Relaxed point defects in SrNb2Se4 (P212121)

Each is one defect in a periodic cell, named by the atoms that it adds and removes. Nearby atoms may have rearranged, and its site needn't be the most stable one. Unless it was free, the lattice is the bulk crystal's, which may come from another functional.

Se in place of one Nb atom (Nb31Se65Sr16, charge -2, atomic moments summing to 2.4 μB), loosely relaxed in r2SCAN:
112
Lattice="0 0 -14.1477 12.2747 0 -7.0739 0 -15.5415 0" pbc="T T T"
Nb 11.721 -3.878 -20.377
Se 10.835 -13.197 -18.574
Se 10.641 -9.926 -18.593
Se 10.725 -5.523 -18.595
Nb 8.671 -3.896 -18.593
Se 10.744 -2.23 -18.611
Sr 8.903 -15.443 -18.547
Sr 11.832 -7.818 -16.888
Se 7.647 -13.333 -16.804
Nb 9.655 -11.657 -16.846
Se 7.673 -10.001 -16.786
Sr 5.655 -7.814 -16.825
Se 7.683 -5.57 -16.831
Nb 5.598 -3.936 -16.806
Nb 11.705 -3.831 -16.809
Se 7.641 -2.258 -16.828
Se 4.575 -13.354 -15.097
Se 10.676 -13.318 -15.075
Nb 6.627 -11.684 -15.053
Se 10.78 -10.058 -15.061
Se 10.709 -5.551 -15.069
Se 4.517 -2.268 -15.07
Sr 6.506 -0.067 -15.052
Se 4.586 -10.02 -15.027
Se 4.544 -5.592 -15.019
Nb 2.513 -3.914 -15.044
Nb 8.642 -3.919 -15.045
Se 10.619 -2.227 -15.035
Se 1.546 -13.406 -13.356
Se 7.693 -13.359 -13.317
Nb 3.587 -11.746 -13.344
Nb 9.718 -11.683 -13.276
Se 1.484 -10.13 -13.282
Se 7.624 -10.054 -13.262
Sr 9.574 -7.786 -13.307
Se 7.577 -5.563 -13.281
Se 1.452 -5.522 -13.261
Nb 5.581 -3.888 -13.292
Nb 11.719 -3.884 -13.294
Se 7.64 -2.253 -13.277
Se 1.491 -2.22 -13.309
Sr 3.305 -7.865 -13.089
Se 4.711 -13.433 -11.577
Sr 2.605 -15.477 -11.546
Se 10.796 -13.333 -11.509
Nb 6.691 -11.747 -11.509
Se 4.617 -10.18 -11.5
Se 10.74 -10.013 -11.512
Se 10.73 -5.576 -11.523
Se 4.562 -5.516 -11.513
Nb 8.675 -3.921 -11.524
Nb 2.535 -3.829 -11.533
Se 10.755 -2.273 -11.501
Se 4.629 -2.212 -11.526
Sr 8.821 0.002 -11.548
Se 1.6 -10.465 -9.877
Sr 5.603 -7.857 -9.757
Se 7.657 -5.564 -9.751
Se 1.507 -5.365 -9.755
Se 7.673 -2.258 -9.768
Se 1.495 -2.174 -9.756
Se 1.577 -13.457 -9.659
Se 7.72 -13.396 -9.733
Nb 3.714 -11.899 -9.679
Nb 9.726 -11.694 -9.748
Se 7.691 -10.072 -9.73
Sr 11.885 -7.838 -9.71
Nb 5.603 -3.874 -9.748
Nb 11.745 -3.922 -9.738
Se 2.396 -8.167 -9.546
Nb 6.66 -11.765 -7.963
Se 4.637 -10.168 -7.971
Se 10.736 -10.043 -7.953
Se 10.703 -5.572 -7.976
Se 4.561 -5.501 -7.992
Nb 8.651 -3.915 -7.973
Nb 2.515 -3.833 -7.962
Se 10.655 -2.258 -8.004
Se 4.538 -2.21 -7.984
Sr 6.599 -0.088 -7.969
Sr 0.368 -0.033 -7.955
Se 4.613 -13.466 -7.857
Se 10.698 -13.29 -7.927
Nb 0.559 -11.777 -7.886
Sr 3.371 -7.803 -6.423
Se 7.663 -13.361 -6.167
Nb 3.571 -11.74 -6.177
Nb 9.639 -11.647 -6.164
Se 1.5 -10.072 -6.205
Se 7.564 -10.031 -6.237
Sr 9.531 -7.783 -6.187
Se 1.461 -5.516 -6.226
Se 7.579 -5.539 -6.207
Nb 5.596 -3.871 -6.221
Se 1.49 -2.213 -6.175
Se 7.667 -2.233 -6.188
Se 1.528 -13.405 -6.131
Se 4.584 -10.011 -4.473
Se 4.569 -5.57 -4.479
Se 4.676 -13.336 -4.409
Nb 0.524 -11.684 -4.427
Nb 6.648 -11.659 -4.422
Nb 2.539 -3.895 -4.447
Se 4.636 -2.271 -4.42
Sr 2.724 -0.014 -4.412
Se 1.552 -13.353 -2.695
Nb 3.598 -11.683 -2.685
Se 1.599 -10.026 -2.69
Se 1.558 -5.558 -2.684
Se 1.511 -2.256 -2.674
Nb 0.551 -11.695 -0.958
Sr 0.372 -0.012 -0.915

Se in place of one Nb atom (Nb31Se65Sr16, charge -4, atomic moments summing to 0.8 μB), relaxed in r2SCAN:
112
Lattice="0 0 -14.1477 12.2747 0 -7.0739 0 -15.5415 0" pbc="T T T"
Nb 11.719 -3.882 -20.363
Se 10.82 -13.17 -18.578
Se 10.578 -9.892 -18.579
Se 10.743 -5.535 -18.562
Nb 8.675 -3.898 -18.587
Se 10.732 -2.213 -18.621
Sr 8.899 -15.42 -18.534
Sr 12.182 -7.98 -16.901
Se 7.619 -13.326 -16.811
Nb 9.636 -11.657 -16.839
Se 7.647 -9.996 -16.785
Sr 5.6 -7.832 -16.811
Se 7.668 -5.583 -16.833
Nb 5.589 -3.94 -16.801
Nb 11.685 -3.79 -16.807
Se 7.635 -2.265 -16.819
Se 4.548 -13.34 -15.08
Se 10.653 -13.341 -15.101
Nb 6.603 -11.682 -15.061
Se 10.773 -10.068 -15.087
Se 10.729 -5.564 -15.094
Se 4.509 -2.265 -15.071
Sr 6.482 -0.05 -15.057
Se 4.557 -10.027 -14.993
Se 4.54 -5.593 -14.997
Nb 2.511 -3.916 -15.039
Nb 8.639 -3.934 -15.043
Se 10.588 -2.228 -15.019
Sr 9.579 -7.798 -13.371
Se 1.522 -13.391 -13.344
Se 7.692 -13.362 -13.334
Nb 3.598 -11.755 -13.268
Nb 9.729 -11.694 -13.286
Se 1.465 -10.119 -13.282
Se 7.622 -10.071 -13.258
Se 7.576 -5.563 -13.264
Nb 5.585 -3.868 -13.29
Nb 11.714 -3.891 -13.298
Se 1.484 -2.221 -13.31
Se 7.644 -2.243 -13.289
Se 1.46 -5.523 -13.245
Sr 3.297 -7.892 -12.902
Sr 2.589 -15.474 -11.565
Sr 8.814 -15.525 -11.565
Se 4.728 -13.479 -11.571
Se 10.802 -13.345 -11.509
Nb 6.69 -11.778 -11.505
Se 4.636 -10.203 -11.463
Se 10.733 -10.005 -11.524
Se 10.721 -5.58 -11.529
Se 4.58 -5.471 -11.5
Nb 8.681 -3.902 -11.525
Nb 2.527 -3.816 -11.515
Se 10.762 -2.266 -11.503
Se 4.626 -2.189 -11.524
Se 1.433 -10.624 -9.944
Nb 9.739 -11.698 -9.75
Sr 5.708 -7.837 -9.753
Se 7.688 -2.227 -9.765
Se 7.737 -13.41 -9.724
Nb 3.633 -11.924 -9.742
Se 7.701 -10.1 -9.736
Sr 11.872 -7.848 -9.705
Se 7.672 -5.522 -9.743
Se 1.452 -5.333 -9.75
Nb 11.744 -3.923 -9.738
Nb 5.611 -3.838 -9.739
Se 1.48 -2.151 -9.748
Se 2.807 -7.945 -9.649
Se 1.65 -13.687 -9.529
Nb 0.552 -11.824 -7.958
Nb 6.652 -11.776 -7.97
Se 4.607 -10.209 -8.03
Se 10.699 -5.568 -7.967
Se 4.586 -5.454 -7.982
Nb 8.661 -3.889 -7.964
Nb 2.51 -3.824 -7.97
Se 10.674 -2.252 -7.998
Se 4.527 -2.182 -7.974
Sr 6.589 -0.073 -7.965
Se 4.605 -13.459 -7.893
Se 10.707 -13.27 -7.908
Se 10.735 -10.035 -7.944
Sr 0.323 -0.071 -7.878
Sr 3.355 -7.828 -6.587
Se 1.483 -10.1 -6.251
Se 7.528 -10.011 -6.258
Se 7.645 -13.361 -6.165
Nb 3.571 -11.75 -6.193
Nb 9.603 -11.63 -6.154
Sr 9.519 -7.77 -6.151
Se 1.467 -5.519 -6.229
Se 7.576 -5.519 -6.212
Nb 5.6 -3.838 -6.21
Se 1.494 -2.226 -6.159
Se 7.676 -2.21 -6.174
Se 1.517 -13.402 -6.129
Se 4.562 -10 -4.497
Se 4.571 -5.572 -4.493
Se 4.667 -13.335 -4.413
Nb 0.51 -11.681 -4.427
Nb 6.627 -11.647 -4.433
Nb 2.542 -3.9 -4.437
Se 4.627 -2.26 -4.401
Sr 2.713 0 -4.419
Se 1.548 -13.349 -2.699
Nb 3.585 -11.674 -2.695
Se 1.596 -10.011 -2.71
Se 1.554 -5.563 -2.677
Se 1.509 -2.256 -2.669
Nb 0.571 -11.682 -0.961
Sr 0.377 -15.528 -0.913

Se in place of one Nb atom (Nb31Se65Sr16, charge -6, atomic moments summing to 0.7 μB), relaxed in r2SCAN:
112
Lattice="0 0 -14.1477 12.2747 0 -7.0739 0 -15.5415 0" pbc="T T T"
Nb 11.721 -3.883 -20.36
Se 10.863 -13.175 -18.581
Se 10.61 -9.904 -18.584
Se 10.748 -5.539 -18.559
Nb 8.679 -3.899 -18.586
Se 10.73 -2.21 -18.622
Sr 8.927 -15.376 -18.525
Nb 9.609 -11.673 -16.852
Sr 12.24 -8.053 -16.911
Se 7.601 -13.347 -16.81
Se 7.651 -9.982 -16.785
Sr 5.595 -7.849 -16.823
Se 7.667 -5.586 -16.833
Nb 5.591 -3.938 -16.803
Nb 11.685 -3.785 -16.807
Se 7.639 -2.263 -16.82
Se 10.639 -13.359 -15.093
Se 4.537 -13.345 -15.08
Nb 6.596 -11.683 -15.068
Se 10.77 -10.077 -15.09
Se 10.734 -5.567 -15.095
Se 4.509 -2.264 -15.073
Sr 6.476 -0.037 -15.061
Se 4.559 -10.013 -14.996
Se 4.544 -5.593 -14.997
Nb 2.512 -3.917 -15.039
Nb 8.64 -3.936 -15.043
Se 10.587 -2.228 -15.017
Sr 9.59 -7.825 -13.387
Se 1.488 -13.369 -13.314
Se 7.678 -13.366 -13.335
Nb 3.581 -11.738 -13.297
Nb 9.714 -11.699 -13.288
Se 1.454 -10.075 -13.291
Se 7.613 -10.067 -13.26
Se 7.581 -5.568 -13.262
Nb 5.591 -3.863 -13.291
Nb 11.715 -3.892 -13.296
Se 1.484 -2.218 -13.312
Se 7.649 -2.238 -13.291
Se 1.465 -5.523 -13.24
Sr 3.307 -7.903 -12.898
Sr 2.573 -15.451 -11.579
Sr 8.814 -15.503 -11.569
Se 4.708 -13.47 -11.576
Se 10.803 -13.346 -11.513
Nb 6.679 -11.778 -11.512
Se 4.621 -10.208 -11.459
Se 10.728 -10.006 -11.529
Se 10.722 -5.587 -11.529
Se 4.586 -5.462 -11.502
Nb 8.684 -3.9 -11.528
Nb 2.527 -3.812 -11.51
Se 10.762 -2.262 -11.503
Se 4.624 -2.179 -11.527
Se 1.428 -10.662 -9.951
Nb 9.729 -11.706 -9.753
Sr 5.732 -7.85 -9.763
Se 7.693 -2.218 -9.766
Se 7.721 -13.415 -9.731
Nb 3.622 -11.926 -9.72
Se 7.694 -10.107 -9.74
Se 2.871 -7.885 -9.664
Sr 11.876 -7.878 -9.698
Se 7.674 -5.515 -9.743
Se 1.447 -5.336 -9.748
Nb 11.744 -3.925 -9.738
Nb 5.614 -3.83 -9.741
Se 1.478 -2.143 -9.746
Se 1.654 -13.717 -9.508
Nb 0.535 -11.847 -7.954
Nb 6.651 -11.781 -7.959
Se 4.61 -10.208 -8.027
Se 10.708 -10.029 -7.958
Se 10.701 -5.571 -7.964
Se 4.593 -5.447 -7.979
Nb 8.667 -3.885 -7.963
Nb 2.513 -3.82 -7.973
Se 10.683 -2.251 -7.997
Se 4.533 -2.174 -7.974
Sr 6.6 -0.056 -7.953
Se 4.606 -13.467 -7.883
Se 10.679 -13.292 -7.924
Sr 0.31 -0.063 -7.857
Sr 3.355 -7.845 -6.609
Se 1.473 -10.102 -6.255
Se 7.538 -10.015 -6.257
Se 7.653 -13.366 -6.162
Nb 3.564 -11.751 -6.196
Nb 9.623 -11.638 -6.179
Se 1.474 -5.518 -6.23
Se 7.585 -5.52 -6.213
Nb 5.608 -3.831 -6.209
Se 1.498 -2.223 -6.155
Se 7.687 -2.204 -6.17
Se 1.513 -13.409 -6.118
Sr 9.528 -7.806 -6.144
Se 4.56 -10 -4.504
Se 4.573 -5.569 -4.497
Sr 2.713 -15.52 -4.397
Se 4.664 -13.328 -4.413
Nb 0.519 -11.682 -4.419
Nb 6.63 -11.647 -4.429
Nb 2.542 -3.898 -4.433
Se 4.626 -2.254 -4.4
Se 1.545 -13.34 -2.678
Nb 3.588 -11.668 -2.688
Se 1.593 -10.01 -2.701
Se 1.551 -5.565 -2.674
Se 1.505 -2.253 -2.663
Nb 0.512 -11.678 -0.968
Sr 0.378 -15.491 -0.904

One Sr vacancy (Nb64Se128Sr31, charge -2), relaxed in r2SCAN:
223
Lattice="-12.2747 0 -14.1477 -12.2747 0 14.1477 -12.2747 15.5415 0" pbc="T T T"
Nb -14.841 3.894 -13.254
Se -16.931 5.531 -13.272
Se -22.982 13.269 -13.211
Se -13.724 2.258 -11.503
Se -19.916 9.959 -11.495
Nb -21.964 11.606 -11.504
Se -10.701 2.268 -9.782
Se -22.966 13.255 -9.774
Se -16.867 2.214 -9.728
Nb -14.817 3.874 -9.735
Se -16.821 5.521 -9.719
Sr -18.78 7.738 -9.714
Se -22.958 9.953 -9.728
Se -16.822 10.004 -9.737
Nb -25.023 11.628 -9.715
Nb -18.92 11.639 -9.742
Sr -24.053 15.52 -8.161
Se -13.829 2.228 -7.964
Nb -17.914 3.871 -7.968
Nb -11.762 3.893 -7.994
Se -19.961 5.531 -7.959
Se -13.82 5.541 -7.961
Se -19.941 9.979 -7.959
Nb -22.01 11.62 -7.961
Se -26.104 13.307 -7.972
Se -20.015 13.273 -7.976
Se -16.885 2.225 -6.191
Se -10.755 2.234 -6.223
Nb -20.984 3.886 -6.18
Nb -14.837 3.884 -6.189
Nb -8.711 3.901 -6.181
Se -23.069 5.528 -6.195
Se -16.925 5.526 -6.202
Se -10.795 5.54 -6.201
Sr -21.107 7.799 -6.191
Sr -14.965 7.794 -6.191
Se -23.077 10.004 -6.174
Se -16.93 10.013 -6.184
Nb -25.068 11.664 -6.197
Nb -18.931 11.662 -6.2
Se -29.145 13.327 -6.186
Se -23.022 13.322 -6.219
Se -16.887 13.33 -6.203
Sr -9.605 0.027 -4.464
Sr -15.717 0.026 -4.413
Se -19.895 2.239 -4.421
Se -13.75 2.239 -4.432
Se -7.62 2.239 -4.435
Nb -17.891 3.891 -4.412
Nb -11.752 3.892 -4.422
Se -13.807 5.544 -4.426
Se -19.942 5.552 -4.428
Se -26.071 10.004 -4.414
Se -19.934 10.005 -4.42
Se -13.797 10.004 -4.426
Nb -28.114 11.668 -4.423
Nb -21.98 11.667 -4.44
Nb -15.84 11.669 -4.437
Se -26.028 13.307 -4.412
Se -19.897 13.311 -4.424
Se -10.74 2.214 -2.661
Se -4.596 2.214 -2.651
Nb -20.962 3.884 -2.661
Nb -14.827 3.869 -2.663
Nb -8.686 3.869 -2.662
Se -16.819 5.529 -2.652
Sr -18.781 7.749 -2.654
Sr -12.653 7.742 -2.651
Se -29.096 10.006 -2.657
Se -22.96 10.013 -2.661
Se -16.821 10.018 -2.66
Se -10.691 9.998 -2.664
Se -23 13.315 -2.661
Se -16.856 13.317 -2.656
Se -23.015 2.223 -2.619
Se -16.886 2.214 -2.643
Se -22.959 5.534 -2.646
Se -10.687 5.522 -2.648
Sr -24.922 7.744 -2.644
Nb -31.182 11.643 -2.642
Nb -12.77 11.646 -2.646
Nb -25.045 11.654 -2.642
Nb -18.906 11.659 -2.648
Se -29.148 13.317 -2.64
Se -13.867 2.229 -0.877
Se -7.723 2.228 -0.878
Se -20.012 2.262 -0.861
Nb -24.039 3.898 -0.867
Nb -17.919 3.888 -0.895
Nb -11.78 3.871 -0.896
Nb -5.639 3.872 -0.891
Se -26.097 5.543 -0.883
Se -13.824 5.533 -0.887
Se -7.684 5.531 -0.885
Se -19.956 5.56 -0.893
Se -26.082 9.995 -0.882
Se -19.941 10.002 -0.888
Se -13.81 9.987 -0.89
Nb -28.139 11.646 -0.872
Nb -21.997 11.654 -0.878
Nb -15.847 11.657 -0.876
Se -32.289 13.274 -0.881
Se -26.143 13.304 -0.89
Se -19.998 13.309 -0.894
Se -13.829 13.309 -0.885
Sr -24.174 15.514 -0.897
Sr -18.023 15.515 -0.885
Sr -30.371 15.517 -0.846
Se -16.913 2.237 0.891
Se -10.756 2.224 0.882
Se -4.607 2.226 0.887
Se -22.994 2.281 0.936
Nb -20.982 3.929 0.906
Nb -14.853 3.887 0.893
Nb -8.709 3.883 0.893
Se -16.933 5.534 0.881
Se -10.793 5.525 0.875
Se -23.066 5.585 0.876
Sr -27.245 7.798 0.886
Sr -21.091 7.813 0.883
Sr -14.967 7.795 0.886
Sr -8.822 7.787 0.886
Se -29.208 10.013 0.893
Se -23.066 10.024 0.892
Se -16.928 10.021 0.887
Se -10.803 9.963 0.886
Nb -12.775 11.649 0.873
Nb -31.219 11.659 0.9
Nb -25.067 11.675 0.876
Nb -18.925 11.677 0.874
Se -29.169 13.319 0.892
Se -23.013 13.329 0.884
Se -16.864 13.328 0.888
Sr -15.747 0.027 2.649
Sr -9.583 0.027 2.65
Sr -3.398 0.028 2.65
Se -19.959 2.245 2.644
Se -13.762 2.235 2.645
Se -7.613 2.235 2.646
Se -13.812 5.543 2.649
Se -19.941 5.592 2.65
Nb -28.113 11.662 2.643
Nb -21.972 11.672 2.645
Nb -15.832 11.661 2.645
Nb -24.021 3.941 2.663
Nb -17.932 3.898 2.661
Nb -11.759 3.888 2.661
Nb -5.616 3.89 2.662
Se -7.671 5.543 2.654
Se -26.098 5.567 2.652
Se -26.066 10.007 2.65
Se -19.925 10.014 2.655
Se -13.797 9.991 2.654
Se -32.227 13.3 2.661
Se -26.035 13.314 2.66
Se -19.887 13.315 2.661
Se -13.732 13.288 2.662
Se -16.899 2.225 4.414
Se -10.743 2.213 4.424
Nb -20.954 3.908 4.398
Nb -14.831 3.87 4.412
Nb -8.688 3.866 4.413
Se -16.827 5.527 4.423
Se -10.689 5.52 4.429
Se -22.947 5.576 4.43
Sr -24.932 7.749 4.421
Sr -12.668 7.734 4.426
Sr -18.783 7.751 4.434
Se -22.96 10.014 4.414
Se -16.82 10.014 4.42
Nb -25.045 11.656 4.427
Nb -18.902 11.66 4.433
Se -29.155 13.306 4.414
Se -23 13.317 4.423
Se -16.849 13.316 4.42
Sr -30.371 15.516 6.141
Se -13.869 2.229 6.197
Se -7.724 2.227 6.199
Se -20.013 2.259 6.182
Nb -17.919 3.886 6.183
Nb -11.781 3.871 6.184
Se -13.828 5.531 6.193
Se -19.954 5.558 6.199
Se -26.084 9.995 6.187
Se -19.945 9.999 6.192
Se -13.809 9.985 6.195
Nb -28.14 11.646 6.194
Nb -21.998 11.653 6.2
Nb -15.847 11.655 6.199
Se -26.144 13.304 6.179
Se -19.999 13.308 6.187
Sr -24.175 15.514 6.193
Sr -18.023 15.514 6.183
Se -16.901 2.224 7.95
Nb -25.069 11.672 7.947
Se -10.755 2.225 7.966
Nb -14.851 3.885 7.97
Se -16.928 5.534 7.955
Sr -21.106 7.798 7.965
Sr -14.966 7.796 7.968
Se -23.069 10.02 7.967
Se -16.927 10.023 7.966
Nb -18.929 11.674 7.953
Se -23.014 13.327 7.967
Sr -15.718 0.026 9.712
Se -13.75 2.239 9.724
Nb -17.892 3.891 9.736
Nb -11.752 3.892 9.745
Se -13.807 5.544 9.73
Se -19.943 5.551 9.731
Se -19.932 10.003 9.726
Nb -21.979 11.666 9.727
Se -26.029 13.307 9.734
Se -19.896 13.309 9.745
Sr -9.604 0.027 9.763
Nb -14.816 3.866 11.495
Se -16.818 5.521 11.505
Sr -18.783 7.745 11.501
Se -23.007 13.31 11.525
Se -13.83 2.23 13.284
Se -19.942 9.979 13.265
Nb -22.011 11.622 13.287
Sr -24.052 15.521 13.457
